Relaxed point defects in TaC (Fm-3m)

Each is one defect in a periodic cell, named by the atoms that it adds and removes. Nearby atoms may have rearranged, and its site needn't be the most stable one. Unless it was free, the lattice is the bulk crystal's, which may come from another functional.

Cu in place of one Ta atom (C27CuTa26), relaxed in r2SCAN:
54
Lattice="6.6932 0 -6.6932 -6.6932 -6.6932 0 0 6.6932 -6.6932" pbc="T T T"
Cu 0.205 0.205 -13.184
C -0.003 -0.005 -11.105
C 2.241 2.239 -11.148
C 4.452 4.45 -11.148
Ta -2.202 -2.205 -8.899
C 0.002 -2.244 -8.938
Ta 2.207 -2.21 -8.904
C -2.242 0 -8.938
Ta 0.002 0 -8.868
C 2.244 -0.001 -8.937
Ta -2.208 2.205 -8.904
C 0.002 2.242 -8.937
Ta 2.212 2.21 -8.905
C 4.452 2.239 -8.937
C 2.241 4.45 -8.937
C -0.003 -4.41 -6.699
C -2.242 -2.244 -6.695
Ta 0.002 -2.174 -6.694
C 2.244 -2.243 -6.695
C -4.409 -0.005 -6.699
Ta -2.173 0 -6.694
C -0.004 -0.006 -6.7
Ta 2.171 -0.001 -6.695
C 4.426 -0.005 -6.699
C -2.241 2.242 -6.695
Ta 0.001 2.169 -6.695
C 2.243 2.241 -6.695
Ta 4.495 2.185 -6.7
C -0.003 4.423 -6.699
Ta 2.188 4.493 -6.7
C -2.24 -4.455 -4.456
Ta -0.004 -4.488 -4.489
C -4.453 -2.242 -4.456
Ta -2.207 -2.21 -4.489
C 0.002 -2.243 -4.452
Ta 2.212 -2.211 -4.484
Ta -4.486 -0.006 -4.489
C -2.241 -0.001 -4.452
Ta 0.001 -0.001 -4.525
C 2.243 -0.001 -4.453
Ta 4.495 -0.006 -4.509
Ta -2.209 2.21 -4.484
C 0.002 2.241 -4.453
Ta 2.214 2.212 -4.482
Ta -0.004 4.493 -4.509
C -0.003 -0.005 -2.271
C -4.453 -4.455 -2.243
C -2.242 -2.244 -2.245
Ta -0.004 -2.188 -2.189
Ta -2.186 -0.006 -2.189
Ta 2.188 -0.006 -2.202
Ta -0.004 2.185 -2.201
Ta -4.485 -4.488 -0.007
Ta -2.186 -2.188 -0.007

Cu in place of one C atom (C26CuTa27), relaxed in r2SCAN:
54
Lattice="6.6932 0 -6.6932 -6.6932 -6.6932 0 0 6.6932 -6.6932" pbc="T T T"
Ta 0.014 0.014 -13.373
Ta 4.448 4.448 -13.373
C -0.006 -0.006 -11.155
Cu 2.231 2.231 -11.155
C 4.469 4.469 -11.155
Ta 6.682 4.473 -11.155
Ta 4.473 6.682 -11.155
C -0.011 -2.22 -8.913
Ta 2.231 -2.22 -8.913
C -2.22 -0.011 -8.913
Ta 0.014 0.014 -8.938
C 2.231 -0.006 -8.918
Ta 4.448 0.014 -8.938
Ta -2.22 2.231 -8.913
C -0.006 2.231 -8.918
C 4.469 2.231 -8.918
Ta 6.682 2.231 -8.913
Ta 0.014 4.448 -8.938
Ta 4.448 4.448 -8.938
C 2.231 4.469 -8.918
Ta 2.231 6.682 -8.913
Ta 2.231 2.231 -8.773
C -0.006 -4.462 -6.7
C -2.22 -2.22 -6.704
Ta 0.014 -2.245 -6.679
C 2.231 -2.225 -6.7
C -4.462 -0.006 -6.7
Ta -2.245 0.014 -6.679
C -0.011 -0.011 -6.704
Ta 2.231 -0.011 -6.704
C 4.473 -0.011 -6.704
C -2.225 2.231 -6.7
Ta -0.011 2.231 -6.704
C 2.231 2.231 -6.658
Ta 4.473 2.231 -6.704
C -0.011 4.473 -6.704
Ta 2.231 4.473 -6.704
C -2.266 -4.462 -4.462
Ta -0.152 -4.462 -4.462
C -4.462 -2.266 -4.462
Ta -2.22 -2.22 -4.462
C -0.006 -2.225 -4.462
Ta 2.231 -2.079 -4.462
Ta -4.462 -0.152 -4.462
C -2.225 -0.006 -4.462
Ta -0.011 -0.011 -4.462
C 2.231 0.035 -4.462
Ta -2.079 2.231 -4.462
C 0.035 2.231 -4.462
Ta 2.231 2.231 -4.462
C -4.462 -4.462 -2.266
C -2.22 -2.22 -2.22
C -0.011 -0.011 -2.22
Ta -4.462 -4.462 -0.152
